Relaxed structures: Im-3m Ta(110) on Im-3m Cs(110)

11 cells of Ta(110) on 3 of Cs(110), with [1-13] along [1-1-1]; the film is strained by −2.3% and −2.3% in the plane and +2.6% along its normal. The learned potential PET-MAD placed the film on the substrate, for up to three pairs of terminations. DFT then relaxed up to 6 Å on each side of the interface, with the rest of the substrate held and the rest of the film rigid, and the same atoms of each slab alone.

The interface (Cs9Ta55), relaxed in r2SCAN+rVV10:
64
Lattice="5.3352 0 0 0 15.0902 0 0 0 34.56" pbc="T T F"
Cs 0.001 -0.001 6.566
Cs 3.558 5.029 6.566
Cs 1.78 10.059 6.566
Cs 1.778 2.515 10.915
Cs 0 7.545 10.915
Cs 3.557 12.575 10.915
Cs 4.959 0.655 15.137
Cs 2.911 5.513 15.135
Cs 0.837 10.387 15.142
Ta 1.915 0.104 18.623
Ta 2.389 2.841 18.604
Ta 5.308 4.223 18.611
Ta 0.446 6.959 18.603
Ta 3.365 8.34 18.605
Ta 3.836 11.076 18.62
Ta 1.413 12.459 18.628
Ta 4.338 13.811 18.632
Ta 4.81 1.481 18.673
Ta 2.875 5.591 18.685
Ta 0.941 9.701 18.68
Ta 3.359 0.788 20.974
Ta 0.94 2.165 20.972
Ta 3.845 3.534 20.957
Ta 1.415 4.903 20.975
Ta 4.337 6.28 20.975
Ta 1.906 7.648 20.957
Ta 4.811 9.017 20.974
Ta 2.393 10.395 20.975
Ta 5.3 11.763 20.964
Ta 2.875 13.136 20.968
Ta 0.452 14.509 20.964
Ta 1.906 0.104 23.362
Ta 4.816 1.476 23.362
Ta 2.391 2.848 23.362
Ta 5.301 4.22 23.362
Ta 2.876 5.591 23.362
Ta 0.451 6.963 23.362
Ta 3.361 8.335 23.362
Ta 0.936 9.707 23.362
Ta 3.846 11.079 23.362
Ta 1.421 12.451 23.362
Ta 4.331 13.822 23.362
Ta 3.361 0.791 25.774
Ta 0.936 2.162 25.774
Ta 3.846 3.534 25.774
Ta 1.421 4.906 25.774
Ta 4.331 6.278 25.774
Ta 1.906 7.65 25.774
Ta 4.816 9.022 25.774
Ta 2.391 10.393 25.774
Ta 5.301 11.765 25.774
Ta 2.876 13.137 25.774
Ta 0.451 14.509 25.774
Ta 1.905 0.101 28.045
Ta 4.815 1.473 28.045
Ta 2.39 2.845 28.045
Ta 5.3 4.216 28.045
Ta 2.875 5.588 28.045
Ta 0.45 6.96 28.045
Ta 3.36 8.332 28.045
Ta 0.935 9.704 28.045
Ta 3.845 11.075 28.045
Ta 1.42 12.447 28.045
Ta 4.33 13.819 28.045

The strained slab of Im-3m Ta(110) alone (Ta55), relaxed in r2SCAN+rVV10:
55
Lattice="5.3352 0 0 0 15.0902 0 0 0 22.4" pbc="T T F"
Ta 1.907 0.105 6.505
Ta 4.817 1.477 6.504
Ta 2.392 2.849 6.504
Ta 5.302 4.221 6.505
Ta 2.877 5.592 6.505
Ta 0.452 6.965 6.504
Ta 3.361 8.336 6.504
Ta 0.936 9.708 6.504
Ta 3.847 11.08 6.505
Ta 1.422 12.452 6.505
Ta 4.331 13.824 6.505
Ta 3.362 0.791 8.819
Ta 0.937 2.163 8.819
Ta 3.847 3.534 8.819
Ta 1.422 4.906 8.819
Ta 4.332 6.278 8.819
Ta 1.907 7.65 8.819
Ta 4.817 9.022 8.819
Ta 2.392 10.394 8.818
Ta 5.302 11.765 8.819
Ta 2.877 13.137 8.819
Ta 0.452 14.509 8.819
Ta 1.907 0.105 11.201
Ta 4.817 1.477 11.201
Ta 2.392 2.848 11.201
Ta 5.302 4.22 11.201
Ta 2.877 5.592 11.201
Ta 0.452 6.964 11.201
Ta 3.362 8.336 11.201
Ta 0.937 9.708 11.201
Ta 3.847 11.079 11.201
Ta 1.422 12.451 11.201
Ta 4.332 13.823 11.201
Ta 3.362 0.791 13.613
Ta 0.937 2.163 13.613
Ta 3.847 3.535 13.613
Ta 1.422 4.907 13.613
Ta 4.332 6.279 13.613
Ta 1.907 7.651 13.613
Ta 4.817 9.022 13.613
Ta 2.392 10.394 13.613
Ta 5.302 11.766 13.613
Ta 2.877 13.138 13.613
Ta 0.452 14.51 13.613
Ta 1.905 0.102 15.884
Ta 4.816 1.473 15.884
Ta 2.391 2.845 15.884
Ta 5.301 4.217 15.884
Ta 2.876 5.589 15.884
Ta 0.451 6.961 15.884
Ta 3.361 8.333 15.884
Ta 0.935 9.704 15.884
Ta 3.846 11.076 15.884
Ta 1.421 12.448 15.884
Ta 4.331 13.82 15.884
